Relaxed surfaces of Ba3In2O5F2 (I4/mmm)

Miller indices refer to the conventional cell with roughly a = 4.2 Å, c = 23.2 Å. A slab's termination, or an adsorbate's site, needn't be the most stable one. Unless it was free, the lattice is the bulk crystal's, which may come from another functional.

A (001) slab (3 Ba, 2 F, 2 In and 5 O atoms), relaxed in r2SCAN:
12
Lattice="4.1998 0 0 0 4.1998 0 0 0 25.0727" pbc="T T F"
F 0 0 8.012
Ba 2.1 2.1 8.552
O 2.1 0 10.181
O 0 2.1 10.181
In 0 0 10.442
O 0 0 12.536
Ba 2.1 2.1 12.536
In 0 0 14.63
O 2.1 0 14.892
O 0 2.1 14.892
Ba 2.1 2.1 16.52
F 0 0 17.061
